Relaxed structures: P4/mbm Nb3Si2(100) on R-3m LaCuO2(11-20)

5 cells of Nb3Si2(100) on 3 of LaCuO2(11-20), with [010] along [1-100]; the film is strained by −1.2% and −3.3% in the plane and +1.9% along its normal. The learned potential PET-MAD placed the film on the substrate, for up to three pairs of terminations. DFT then relaxed up to 6 Å on each side of the interface, with the rest of the substrate held and the rest of the film rigid, and the same atoms of each slab alone.

The interface (30 Cu, 30 La, 60 Nb, 60 O and 40 Si atoms), relaxed in r2SCAN+rVV10:
220
Lattice="-2.4254 6.178 0 -15.7364 -6.178 0 0 0 44.8" pbc="T T F"
La -16.944 -3.089 6.554
La -10.89 -3.089 6.554
O -16.71 -0.857 6.64
O -10.656 -0.857 6.64
O -4.602 -0.858 6.64
O -13.57 0.851 6.646
O -7.516 0.851 6.646
O -1.462 0.851 6.646
La -7.261 3.089 6.554
Cu -15.141 -0.001 6.705
Cu -9.087 -0.001 6.705
Cu -3.033 -0.001 6.705
O -15.61 -3.694 8.35
O -9.556 -3.694 8.35
O -12.233 -2.49 8.346
La -12.116 -0.003 8.299
La -6.062 -0.003 8.299
La -0.008 -0.003 8.299
O -5.928 2.484 8.35
O -8.605 3.688 8.346
O -2.551 3.688 8.346
Cu -13.921 -3.094 8.378
Cu -10.293 3.084 8.378
Cu -4.239 3.084 8.378
La -16.946 -3.088 10.308
La -10.892 -3.088 10.308
O -16.819 -0.662 10.277
O -10.765 -0.662 10.277
O -4.711 -0.662 10.277
Cu -15.137 0 10.274
Cu -9.083 0 10.274
Cu -3.029 0 10.274
O -13.455 0.663 10.282
O -7.401 0.663 10.282
O -1.347 0.663 10.282
La -7.263 3.09 10.308
O -15.597 -3.746 12.187
O -9.543 -3.746 12.187
Cu -13.922 -3.089 12.187
Cu -7.868 -3.089 12.187
O -12.247 -2.431 12.187
O -6.193 -2.431 12.187
La -12.108 0 12.187
La -6.054 0 12.187
La 0 0 12.187
O -5.915 2.431 12.187
Cu -4.24 3.089 12.187
O -2.565 3.747 12.187
La -10.895 -3.089 14.103
O -16.81 -0.657 14.103
O -10.756 -0.658 14.103
O -4.702 -0.657 14.103
Cu -15.135 0 14.103
Cu -9.081 0 14.103
Cu -3.027 0 14.103
O -13.46 0.658 14.103
O -7.406 0.658 14.103
O -1.352 0.658 14.103
La -7.267 3.089 14.103
La -1.213 3.089 14.103
O -15.597 -3.746 16.019
O -9.543 -3.746 16.019
Cu -13.922 -3.089 16.019
Cu -7.868 -3.089 16.019
O -12.247 -2.431 16.019
O -6.193 -2.431 16.019
La -12.108 0 16.019
La -6.054 0 16.019
La 0 0 16.019
O -5.915 2.432 16.019
Cu -4.24 3.089 16.019
O -2.565 3.747 16.019
La -10.895 -3.089 17.935
O -16.81 -0.657 17.935
O -10.756 -0.658 17.935
O -4.702 -0.657 17.935
Cu -15.135 0 17.935
Cu -9.081 0 17.935
Cu -3.027 0 17.935
O -13.46 0.658 17.935
O -7.406 0.658 17.935
O -1.352 0.658 17.935
La -7.267 3.089 17.935
La -1.213 3.089 17.935
O -15.469 -3.667 19.685
Cu -13.76 -3.137 19.811
La -0.076 0.079 19.808
O -5.84 2.421 19.84
La -12.009 -0.084 19.877
La -6.1 0.006 19.88
O -11.873 2.37 19.901
Cu -4.16 3.091 19.922
O -8.561 3.754 19.883
O -2.512 3.808 19.886
O -12.079 -2.523 19.977
Cu -10.211 3.052 19.966
O -13.454 0.567 21.649
O -1.449 1.062 21.648
La -16.591 -2.722 21.688
O -16.886 -0.322 21.676
Cu -15.2 0.226 21.688
Cu -3.063 0.284 21.698
La -7.131 3.166 21.748
La -10.596 -3.257 21.844
O -4.662 -0.554 21.768
O -10.728 -0.854 21.92
Cu -9.071 -0.047 21.949
O -7.392 0.703 21.898
O -14.829 -3.636 22.858
Cu -10.061 2.821 23.332
O -11.52 1.787 23.381
Cu -3.923 3.39 23.369
La -15.799 -5.617 23.478
La -12.513 -0.527 23.573
O -5.628 2.762 23.589
O -8.515 3.725 23.646
O -2.293 4.144 23.567
La -5.853 0.182 23.711
Cu -13.813 -3.587 24.44
O -13.586 1.309 24.82
Nb -8.395 2.805 25.438
Nb -15.08 0.101 25.535
Nb -11.485 1.561 25.454
Nb -5.487 3.506 25.536
Nb -2.28 4.598 25.526
Si -13.891 -2.161 26.143
Si -10.7 -0.96 26.099
Si -7.707 0.224 26.129
Si -4.355 1.311 26.226
Si -1.217 2.456 26.251
Nb -11.591 -3.522 26.54
Nb -14.69 -4.831 26.799
Nb -8.426 -2.257 26.799
Nb -2.128 0.074 26.773
Nb -5.294 -1.041 26.893
Nb -15.926 -1.745 27.739
Nb -6.48 1.981 27.731
Nb -12.745 -0.502 27.793
Nb -9.656 0.8 27.779
Nb -3.324 3.18 27.752
Si -15.011 0.773 28.006
Si -11.985 2.003 27.991
Si -8.793 3.214 28.038
Si -5.617 4.416 28.041
Si -2.481 5.639 28.018
Nb -13.544 -3.101 28.824
Nb -10.429 -1.843 28.826
Nb -7.294 -0.628 28.865
Nb -4.112 0.582 28.876
Nb -0.967 1.801 28.877
Si -14.47 -0.799 29.743
Si -11.329 0.455 29.755
Si -8.18 1.684 29.758
Si -5.031 2.891 29.758
Si -1.874 4.129 29.755
Nb -13.631 1.685 30.043
Nb -16.763 0.427 30.051
Nb -10.484 2.912 30.06
Nb -7.323 4.128 30.075
Nb -4.171 5.343 30.075
Nb -15.56 -2.65 31.145
Nb -12.413 -1.414 31.145
Nb -9.266 -0.179 31.145
Nb -6.119 1.057 31.145
Nb -2.971 2.293 31.145
Si -13.26 -3.891 31.434
Si -10.112 -2.656 31.434
Si -6.965 -1.42 31.434
Si -3.818 -0.185 31.434
Si -0.671 1.051 31.434
Nb -14.774 -0.022 32.302
Nb -11.627 1.214 32.302
Nb -8.48 2.45 32.302
Nb -5.333 3.685 32.302
Nb -2.185 4.921 32.302
Si -13.863 -2.329 33.173
Si -10.716 -1.094 33.173
Si -7.568 0.142 33.173
Si -4.421 1.378 33.173
Si -1.274 2.613 33.173
Nb -14.709 -4.811 33.446
Nb -11.562 -3.576 33.446
Nb -8.414 -2.34 33.446
Nb -5.267 -1.105 33.446
Nb -2.12 0.131 33.446
Nb -15.93 -1.695 34.52
Nb -12.782 -0.459 34.52
Nb -9.635 0.777 34.52
Nb -6.488 2.012 34.52
Nb -3.341 3.248 34.52
Si -15.072 0.741 34.854
Si -11.924 1.976 34.854
Si -8.777 3.212 34.854
Si -5.63 4.448 34.854
Si -2.483 5.683 34.854
Nb -13.561 -3.103 35.698
Nb -10.413 -1.867 35.698
Nb -7.266 -0.632 35.698
Nb -4.119 0.604 35.698
Nb -0.971 1.839 35.698
Si -14.482 -0.759 36.672
Si -11.335 0.477 36.672
Si -8.187 1.713 36.672
Si -5.04 2.948 36.672
Si -1.893 4.184 36.672
Nb -16.779 0.466 36.803
Nb -13.632 1.702 36.803
Nb -10.484 2.937 36.803
Nb -7.337 4.173 36.803
Nb -4.19 5.408 36.803
Nb -15.484 -2.829 37.736
Nb -12.337 -1.593 37.736
Nb -9.19 -0.358 37.736
Nb -6.042 0.878 37.736
Nb -2.895 2.113 37.736
Si -13.244 -3.912 38.312
Si -10.097 -2.676 38.312
Si -6.95 -1.44 38.312
Si -3.803 -0.205 38.312
Si -0.655 1.031 38.312

The strained slab of P4/mbm Nb3Si2(100) alone (60 Nb and 40 Si atoms), relaxed in r2SCAN+rVV10:
100
Lattice="-2.4254 6.178 0 -15.7364 -6.178 0 0 0 25.6" pbc="T T F"
Nb -14.797 0.074 6.454
Nb -11.64 1.314 6.451
Nb -8.484 2.553 6.454
Nb -5.342 3.788 6.452
Nb -2.196 5.025 6.452
Si -13.844 -2.317 6.902
Si -10.698 -1.081 6.901
Si -7.551 0.154 6.902
Si -4.399 1.393 6.902
Si -1.262 2.625 6.902
Nb -14.718 -4.723 7.622
Nb -11.568 -3.493 7.614
Nb -8.42 -2.256 7.615
Nb -5.274 -1.017 7.62
Nb -2.123 0.209 7.612
Nb -15.926 -1.642 8.417
Nb -12.781 -0.402 8.413
Nb -9.633 0.833 8.414
Nb -6.484 2.065 8.417
Nb -3.339 3.303 8.42
Si -15.072 0.807 8.871
Si -11.925 2.043 8.869
Si -8.777 3.278 8.87
Si -5.63 4.514 8.871
Si -2.483 5.749 8.871
Nb -13.552 -3.067 9.64
Nb -10.403 -1.832 9.639
Nb -7.256 -0.595 9.639
Nb -4.112 0.639 9.641
Nb -0.958 1.877 9.641
Si -14.447 -0.782 10.521
Si -11.3 0.453 10.519
Si -8.153 1.689 10.521
Si -5.005 2.925 10.522
Si -1.859 4.16 10.522
Nb -16.744 0.439 10.872
Nb -13.597 1.677 10.868
Nb -10.45 2.912 10.869
Nb -7.302 4.146 10.871
Nb -4.156 5.384 10.868
Nb -15.539 -2.628 11.928
Nb -12.391 -1.392 11.928
Nb -9.244 -0.156 11.928
Nb -6.097 1.079 11.928
Nb -2.949 2.315 11.928
Si -13.238 -3.869 12.218
Si -10.091 -2.633 12.218
Si -6.943 -1.398 12.218
Si -3.796 -0.162 12.218
Si -0.649 1.073 12.218
Nb -14.753 0.001 13.086
Nb -11.605 1.236 13.086
Nb -8.458 2.472 13.086
Nb -5.311 3.708 13.086
Nb -2.163 4.943 13.086
Si -13.841 -2.307 13.957
Si -10.694 -1.071 13.957
Si -7.547 0.164 13.957
Si -4.399 1.4 13.957
Si -1.252 2.636 13.957
Nb -14.687 -4.789 14.229
Nb -11.54 -3.553 14.229
Nb -8.393 -2.318 14.229
Nb -5.245 -1.082 14.229
Nb -2.098 0.153 14.229
Nb -15.908 -1.672 15.303
Nb -12.761 -0.437 15.303
Nb -9.613 0.799 15.303
Nb -6.466 2.034 15.303
Nb -3.319 3.27 15.303
Si -15.05 0.763 15.638
Si -11.903 1.999 15.638
Si -8.755 3.234 15.638
Si -5.608 4.47 15.638
Si -2.461 5.705 15.638
Nb -13.539 -3.081 16.481
Nb -10.391 -1.845 16.481
Nb -7.244 -0.609 16.481
Nb -4.097 0.626 16.481
Nb -0.95 1.862 16.481
Si -14.46 -0.736 17.456
Si -11.313 0.499 17.456
Si -8.165 1.735 17.456
Si -5.018 2.97 17.456
Si -1.871 4.206 17.456
Nb -16.757 0.488 17.587
Nb -13.61 1.724 17.587
Nb -10.463 2.959 17.587
Nb -7.315 4.195 17.587
Nb -4.168 5.431 17.587
Nb -15.462 -2.807 18.52
Nb -12.315 -1.571 18.52
Nb -9.168 -0.336 18.52
Nb -6.02 0.9 18.52
Nb -2.873 2.136 18.52
Si -13.223 -3.889 19.096
Si -10.075 -2.654 19.096
Si -6.928 -1.418 19.096
Si -3.781 -0.183 19.096
Si -0.633 1.053 19.096

The interface (30 Cu, 30 La, 60 Nb, 60 O and 40 Si atoms), relaxed in r2SCAN+rVV10:
220
Lattice="-2.4254 6.178 0 -15.7364 -6.178 0 0 0 44.8" pbc="T T F"
La -16.944 -3.089 6.789
La -10.89 -3.089 6.789
La -7.261 3.089 6.789
O -16.71 -0.857 6.875
O -10.656 -0.857 6.875
O -4.602 -0.858 6.875
Cu -15.141 -0.001 6.94
Cu -9.087 -0.001 6.94
Cu -3.033 -0.001 6.94
O -13.57 0.851 6.881
O -7.516 0.851 6.881
O -1.462 0.851 6.881
La -12.116 -0.003 8.534
La -6.062 -0.003 8.534
La -0.008 -0.003 8.534
O -15.61 -3.694 8.585
O -9.556 -3.694 8.585
Cu -13.921 -3.094 8.613
O -12.233 -2.49 8.581
O -5.928 2.484 8.585
Cu -10.293 3.084 8.613
Cu -4.239 3.084 8.613
O -8.605 3.688 8.581
O -2.551 3.688 8.581
La -16.946 -3.088 10.543
La -10.892 -3.088 10.543
O -16.819 -0.662 10.512
O -10.765 -0.662 10.512
O -4.711 -0.662 10.512
Cu -15.137 0 10.509
Cu -9.083 0 10.509
Cu -3.029 0 10.509
O -13.455 0.663 10.517
O -7.401 0.663 10.517
O -1.347 0.663 10.517
La -7.263 3.09 10.543
O -15.597 -3.746 12.422
O -9.543 -3.746 12.422
Cu -13.922 -3.089 12.422
Cu -7.868 -3.089 12.422
O -12.247 -2.431 12.422
O -6.193 -2.431 12.422
La -12.108 0 12.422
La -6.054 0 12.422
La 0 0 12.422
O -5.915 2.431 12.422
Cu -4.24 3.089 12.422
O -2.565 3.747 12.422
La -10.895 -3.089 14.338
O -16.81 -0.657 14.338
O -10.756 -0.658 14.338
O -4.702 -0.657 14.338
Cu -15.135 0 14.338
Cu -9.081 0 14.338
Cu -3.027 0 14.338
O -13.46 0.658 14.338
O -7.406 0.658 14.338
O -1.352 0.658 14.338
La -7.267 3.089 14.338
La -1.213 3.089 14.338
O -15.597 -3.746 16.254
O -9.543 -3.746 16.254
Cu -13.922 -3.089 16.254
Cu -7.868 -3.089 16.254
O -12.247 -2.431 16.254
O -6.193 -2.431 16.254
La -12.108 0 16.254
La -6.054 0 16.254
La 0 0 16.254
O -5.915 2.432 16.254
Cu -4.24 3.089 16.254
O -2.565 3.747 16.254
La -10.895 -3.089 18.17
O -16.81 -0.657 18.17
O -10.756 -0.658 18.17
O -4.702 -0.657 18.17
Cu -15.135 0 18.17
Cu -9.081 0 18.17
Cu -3.027 0 18.17
O -13.46 0.658 18.17
O -7.406 0.658 18.17
O -1.352 0.658 18.17
La -7.267 3.089 18.17
La -1.213 3.089 18.17
Cu -7.976 -3.107 20.047
O -6.343 -2.401 20.013
La -6.19 0.049 20.026
O -15.559 -3.693 20.073
Cu -13.899 -3.061 20.1
O -12.226 -2.454 20.104
La -12.182 -0.05 20.12
La -17.788 0.04 20.098
O -12.036 2.355 20.134
O -5.972 2.502 20.226
Cu -4.284 3.192 20.165
O -2.558 3.792 20.162
Cu -2.972 -0.149 20.892
O -4.571 -0.672 21.515
O -1.418 0.564 21.461
O -10.52 -0.699 21.818
Cu -8.84 -0.023 21.964
La -16.85 -3.325 22.097
La -10.944 -3.129 22.076
La -7.671 3.316 22.149
O -16.77 -0.882 22.176
O -13.292 0.551 22.221
O -7.287 0.854 22.244
Cu -15.061 -0.104 22.299
O -3.268 2.893 23.133
La -4.98 1.003 23.223
La -3.394 5.235 23.178
Cu -14.019 -4.254 23.637
O -9.193 -3.278 23.731
La -11.217 0.569 23.685
O -15.735 -4.882 23.781
O -12.465 -3.346 23.832
O -5.996 -1.215 23.764
O -6.092 3.055 23.891
Cu -7.953 0.418 24.325
Cu -3.587 2.729 25.13
Nb -9.158 -2.762 25.645
Si -6.032 3.479 25.552
Nb -5.995 -1.365 25.653
Nb -15.519 -5.059 25.79
Nb -12.325 -3.748 25.754
Si -9.138 2.151 25.801
Si -15.535 -0.204 25.924
Nb -2.885 -0.076 26.027
Si -12.644 0.859 26.108
Si -2.843 4.752 26.073
Nb -8.368 -0.138 26.799
Nb -5.2 1.158 26.844
Nb -14.647 -2.478 26.868
Nb -11.479 -1.317 26.877
Nb -1.933 2.411 26.972
Si -7.42 -2.42 27.639
Si -13.736 -4.819 27.705
Si -10.562 -3.6 27.728
Si -4.307 -1.217 27.716
Si -1.107 0.07 27.809
Nb -7.526 2.526 27.915
Nb -10.695 1.318 27.976
Nb -4.422 3.784 28.032
Nb -16.98 -1.11 28.151
Nb -13.894 0.142 28.208
Nb -12.629 -2.988 29.148
Nb -15.768 -4.243 29.177
Nb -9.455 -1.798 29.151
Nb -6.336 -0.592 29.155
Nb -3.198 0.673 29.157
Si -14.92 -1.802 29.439
Si -11.75 -0.542 29.413
Si -8.614 0.68 29.363
Si -5.506 1.902 29.39
Si -2.364 3.155 29.443
Nb -15.847 0.54 30.297
Nb -12.679 1.775 30.293
Nb -9.53 2.997 30.251
Nb -6.4 4.225 30.282
Nb -3.263 5.469 30.306
Si -14.326 -3.329 31.164
Si -11.178 -2.093 31.164
Si -8.031 -0.858 31.164
Si -4.884 0.378 31.164
Si -1.737 1.614 31.164
Nb -16.625 -2.087 31.452
Nb -13.478 -0.851 31.452
Nb -10.331 0.385 31.452
Nb -7.183 1.62 31.452
Nb -4.036 2.856 31.452
Nb -15.414 -5.177 32.559
Nb -12.266 -3.941 32.559
Nb -9.119 -2.705 32.559
Nb -5.972 -1.47 32.559
Nb -2.825 -0.234 32.559
Si -15.538 -0.24 32.848
Si -12.391 0.995 32.848
Si -9.244 2.231 32.848
Si -6.096 3.467 32.848
Si -2.949 4.702 32.848
Nb -14.629 -2.555 33.699
Nb -11.482 -1.319 33.699
Nb -8.335 -0.084 33.699
Nb -5.187 1.152 33.699
Nb -2.04 2.388 33.699
Si -13.714 -4.883 34.581
Si -10.566 -3.647 34.581
Si -7.419 -2.412 34.581
Si -4.272 -1.176 34.581
Si -1.125 0.06 34.581
Nb -16.991 -1.163 34.84
Nb -13.844 0.073 34.84
Nb -10.696 1.309 34.84
Nb -7.549 2.544 34.84
Nb -4.402 3.78 34.84
Nb -15.796 -4.203 35.886
Nb -12.649 -2.968 35.886
Nb -9.501 -1.732 35.886
Nb -6.354 -0.497 35.886
Nb -3.207 0.739 35.886
Si -14.937 -1.767 36.229
Si -11.79 -0.531 36.229
Si -8.643 0.705 36.229
Si -5.495 1.94 36.229
Si -2.348 3.176 36.229
Nb -15.853 0.557 37.116
Nb -12.705 1.793 37.116
Nb -9.558 3.029 37.116
Nb -6.411 4.264 37.116
Nb -3.263 5.5 37.116
Si -14.341 -3.294 38.02
Si -11.193 -2.058 38.02
Si -8.046 -0.823 38.02
Si -4.899 0.413 38.02
Si -1.752 1.648 38.02
Nb -16.67 -1.981 38.058
Nb -13.523 -0.746 38.058
Nb -10.376 0.49 38.058
Nb -7.228 1.726 38.058
Nb -4.081 2.961 38.058

The strained slab of P4/mbm Nb3Si2(100) alone (60 Nb and 40 Si atoms), relaxed in r2SCAN+rVV10:
100
Lattice="-2.4254 6.178 0 -15.7364 -6.178 0 0 0 25.6" pbc="T T F"
Nb -15.472 -5.04 6.72
Nb -12.324 -3.805 6.72
Nb -9.177 -2.569 6.72
Nb -6.03 -1.333 6.72
Si -15.549 -0.216 6.722
Nb -2.883 -0.098 6.72
Si -12.402 1.02 6.722
Si -9.255 2.255 6.722
Si -6.108 3.491 6.722
Si -2.961 4.727 6.722
Nb -14.645 -2.521 7.653
Nb -11.497 -1.286 7.653
Nb -8.35 -0.05 7.653
Nb -5.203 1.186 7.653
Nb -2.055 2.421 7.653
Si -13.729 -4.854 8.53
Si -10.582 -3.618 8.53
Si -7.434 -2.383 8.53
Si -4.287 -1.147 8.53
Si -1.14 0.089 8.53
Nb -17.011 -1.12 8.891
Nb -13.863 0.116 8.891
Nb -10.716 1.351 8.891
Nb -7.569 2.587 8.891
Nb -4.421 3.823 8.891
Nb -15.786 -4.24 9.951
Nb -12.639 -3.004 9.95
Nb -9.492 -1.768 9.951
Nb -6.345 -0.533 9.95
Nb -3.197 0.703 9.951
Si -14.932 -1.787 10.208
Si -11.785 -0.551 10.208
Si -8.638 0.685 10.208
Si -5.491 1.92 10.208
Si -2.343 3.156 10.208
Nb -15.846 0.541 11.079
Nb -12.699 1.777 11.079
Nb -9.552 3.012 11.079
Nb -6.405 4.248 11.079
Nb -3.257 5.483 11.079
Si -14.334 -3.319 11.959
Si -11.187 -2.083 11.959
Si -8.039 -0.848 11.959
Si -4.892 0.388 11.959
Si -1.745 1.624 11.959
Nb -16.633 -2.076 12.248
Nb -13.486 -0.841 12.248
Nb -10.339 0.395 12.248
Nb -7.191 1.63 12.248
Nb -4.044 2.866 12.248
Nb -15.422 -5.167 13.354
Nb -12.274 -3.931 13.354
Nb -9.127 -2.695 13.354
Nb -5.98 -1.46 13.354
Nb -2.833 -0.224 13.354
Si -15.546 -0.23 13.643
Si -12.399 1.006 13.643
Si -9.252 2.241 13.643
Si -6.105 3.477 13.643
Si -2.957 4.712 13.643
Nb -14.637 -2.545 14.494
Nb -11.49 -1.309 14.494
Nb -8.343 -0.073 14.494
Nb -5.196 1.162 14.494
Nb -2.048 2.398 14.494
Si -13.722 -4.873 15.377
Si -10.575 -3.637 15.377
Si -7.427 -2.401 15.377
Si -4.28 -1.166 15.377
Si -1.133 0.07 15.377
Nb -16.999 -1.152 15.635
Nb -13.852 0.083 15.635
Nb -10.705 1.319 15.635
Nb -7.557 2.554 15.635
Nb -4.41 3.79 15.635
Nb -15.804 -4.193 16.681
Nb -12.657 -2.958 16.681
Nb -9.509 -1.722 16.681
Nb -6.362 -0.486 16.681
Nb -3.215 0.749 16.681
Si -14.945 -1.757 17.024
Si -11.798 -0.521 17.024
Si -8.651 0.715 17.024
Si -5.503 1.95 17.024
Si -2.356 3.186 17.024
Nb -15.861 0.568 17.911
Nb -12.713 1.803 17.911
Nb -9.566 3.039 17.911
Nb -6.419 4.274 17.911
Nb -3.272 5.51 17.911
Si -14.349 -3.284 18.815
Si -11.202 -2.048 18.815
Si -8.054 -0.813 18.815
Si -4.907 0.423 18.815
Si -1.76 1.659 18.815
Nb -16.678 -1.971 18.853
Nb -13.531 -0.735 18.853
Nb -10.384 0.5 18.853
Nb -7.237 1.736 18.853
Nb -4.089 2.971 18.853

The interface (30 Cu, 30 La, 60 Nb, 60 O and 40 Si atoms), relaxed in r2SCAN+rVV10:
220
Lattice="-2.4254 6.178 0 -15.7364 -6.178 0 0 0 44.8" pbc="T T F"
La -16.944 -3.089 6.647
La -10.89 -3.089 6.647
La -7.261 3.089 6.647
O -16.71 -0.857 6.733
O -10.656 -0.857 6.733
O -4.602 -0.858 6.733
O -13.57 0.851 6.739
O -7.516 0.851 6.739
O -1.462 0.851 6.739
Cu -15.141 -0.001 6.798
Cu -9.087 -0.001 6.798
Cu -3.033 -0.001 6.798
O -15.61 -3.694 8.442
O -9.556 -3.694 8.442
O -12.233 -2.49 8.439
La -12.116 -0.003 8.392
La -6.062 -0.003 8.392
La -0.008 -0.003 8.392
O -5.928 2.484 8.442
O -8.605 3.688 8.439
O -2.551 3.688 8.439
Cu -13.921 -3.094 8.471
Cu -10.293 3.084 8.471
Cu -4.239 3.084 8.471
La -16.946 -3.088 10.401
La -10.892 -3.088 10.401
O -16.819 -0.662 10.37
O -10.765 -0.662 10.37
O -4.711 -0.662 10.37
Cu -15.137 0 10.367
Cu -9.083 0 10.367
Cu -3.029 0 10.367
O -13.455 0.663 10.375
O -7.401 0.663 10.375
O -1.347 0.663 10.375
La -7.263 3.09 10.401
O -15.597 -3.746 12.28
O -9.543 -3.746 12.28
Cu -13.922 -3.089 12.28
Cu -7.868 -3.089 12.28
O -12.247 -2.431 12.28
O -6.193 -2.431 12.28
La -12.108 0 12.28
La -6.054 0 12.28
La 0 0 12.28
O -5.915 2.431 12.28
Cu -4.24 3.089 12.28
O -2.565 3.747 12.28
La -10.895 -3.089 14.196
O -16.81 -0.657 14.196
O -10.756 -0.658 14.196
O -4.702 -0.657 14.196
Cu -15.135 0 14.196
Cu -9.081 0 14.196
Cu -3.027 0 14.196
O -13.46 0.658 14.196
O -7.406 0.658 14.196
O -1.352 0.658 14.196
La -7.267 3.089 14.196
La -1.213 3.089 14.196
O -15.597 -3.746 16.111
O -9.543 -3.746 16.111
Cu -13.922 -3.089 16.111
Cu -7.868 -3.089 16.111
O -12.247 -2.431 16.111
O -6.193 -2.431 16.111
La -12.108 0 16.111
La -6.054 0 16.111
La 0 0 16.111
O -5.915 2.432 16.111
Cu -4.24 3.089 16.111
O -2.565 3.747 16.111
La -10.895 -3.089 18.027
O -16.81 -0.657 18.027
O -10.756 -0.658 18.027
O -4.702 -0.657 18.027
Cu -15.135 0 18.027
Cu -9.081 0 18.027
Cu -3.027 0 18.027
O -13.46 0.658 18.027
O -7.406 0.658 18.027
O -1.352 0.658 18.027
La -7.267 3.089 18.027
La -1.213 3.089 18.027
O -9.442 -3.667 19.82
La -12.163 0.055 19.818
O -12.249 -2.388 19.928
La -6.009 -0.132 19.937
O -5.737 2.294 19.888
Cu -13.922 -3.033 20.032
La -0.038 0.06 19.993
Cu -10.135 3.007 19.962
Cu -4.104 3.017 19.968
O -15.617 -3.648 20.098
O -8.427 3.58 20.096
O -2.488 3.789 20.062
O -10.785 -0.503 21.644
O -13.739 0.931 21.568
Cu -9.134 0.156 21.673
O -7.408 0.582 21.729
O -1.467 0.725 21.735
La -10.692 -2.865 21.824
Cu -15.375 0.242 21.842
Cu -3.143 0.013 21.906
La -16.929 -2.918 21.995
O -4.744 -0.875 21.994
La -6.765 2.906 21.972
O -17.009 -0.514 22.08
O -11.355 2.391 22.908
La -12.286 0.277 23.27
La -6.587 -0.724 23.562
La -15.947 -5.595 23.816
O -5.714 1.348 23.819
Cu -3.916 1.663 23.801
O -8.26 3.159 23.825
O -15.099 -3.401 23.94
Cu -13.365 -2.82 23.91
O -11.756 -1.971 24.034
O -2.127 2.023 24.022
Cu -10.048 2.172 24.264
Si -8.02 2.554 25.444
Si -4.762 3.806 25.588
Si -17.35 -1.353 25.74
Si -14.296 -0.132 25.652
Si -11.188 1.087 25.845
Nb -15.145 -2.567 25.907
Nb -11.981 -1.373 26.032
Nb -5.737 1.446 26.003
Nb -2.541 2.486 25.961
Nb -8.869 0.149 26.236
Si -6.679 -0.681 27.143
Nb -6.845 4.225 27.13
Si -16.178 -4.456 27.232
Nb -16.292 0.451 27.217
Si -3.622 0.53 27.2
Nb -13.189 1.699 27.205
Nb -10.02 3.033 27.164
Nb -3.703 5.45 27.207
Si -13.081 -3.248 27.269
Si -9.873 -1.978 27.272
Nb -13.951 -0.878 28.24
Nb -7.674 1.639 28.225
Nb -4.528 2.89 28.23
Nb -17.091 -2.104 28.252
Nb -10.798 0.366 28.299
Si -15.601 -5.928 29.116
Si -12.454 -4.707 29.125
Si -9.296 -3.46 29.101
Si -6.15 -2.188 29.059
Si -3.031 -0.957 29.087
Nb -14.753 -3.473 29.392
Nb -11.602 -2.252 29.408
Nb -8.436 -1.006 29.41
Nb -5.31 0.261 29.37
Nb -2.164 1.489 29.366
Nb -15.963 -0.385 30.518
Nb -12.805 0.85 30.507
Nb -9.658 2.108 30.505
Nb -6.525 3.34 30.492
Nb -3.384 4.574 30.51
Si -16.814 -2.855 30.786
Si -13.662 -1.62 30.784
Si -10.499 -0.39 30.795
Si -7.36 0.861 30.774
Si -4.218 2.096 30.772
Nb -15.898 -5.171 31.65
Nb -12.751 -3.935 31.65
Nb -9.604 -2.699 31.65
Nb -6.456 -1.464 31.65
Nb -3.309 -0.228 31.65
Si -17.412 -1.3 32.521
Si -14.265 -0.065 32.521
Si -11.118 1.171 32.521
Si -7.97 2.407 32.521
Si -4.823 3.642 32.521
Nb -15.112 -2.543 32.808
Nb -11.965 -1.308 32.808
Nb -8.818 -0.072 32.808
Nb -5.67 1.164 32.808
Nb -2.523 2.399 32.808
Nb -16.335 0.577 33.856
Nb -13.187 1.813 33.856
Nb -10.04 3.048 33.856
Nb -6.893 4.284 33.856
Nb -3.746 5.519 33.856
Si -16.205 -4.382 34.2
Si -13.058 -3.146 34.2
Si -9.91 -1.911 34.2
Si -6.763 -0.675 34.2
Si -3.616 0.561 34.2
Nb -17.1 -2.107 35.078
Nb -13.952 -0.871 35.078
Nb -10.805 0.365 35.078
Nb -7.658 1.6 35.078
Nb -4.511 2.836 35.078
Si -15.58 -5.973 35.829
Si -12.433 -4.738 35.829
Si -9.285 -3.502 35.829
Si -6.138 -2.267 35.829
Si -2.991 -1.031 35.829
Nb -14.73 -3.51 36.303
Nb -11.582 -2.275 36.303
Nb -8.435 -1.039 36.303
Nb -5.288 0.197 36.303
Nb -2.14 1.432 36.303
Nb -15.94 -0.429 37.116
Nb -12.792 0.806 37.116
Nb -9.645 2.042 37.116
Nb -6.498 3.277 37.116
Nb -3.351 4.513 37.116
Si -16.818 -2.818 37.795
Si -13.671 -1.582 37.795
Si -10.524 -0.346 37.795
Si -7.377 0.889 37.795
Si -4.229 2.125 37.795
Nb -15.877 -5.233 38.22
Nb -12.73 -3.997 38.22
Nb -9.582 -2.762 38.22
Nb -6.435 -1.526 38.22
Nb -3.288 -0.291 38.22
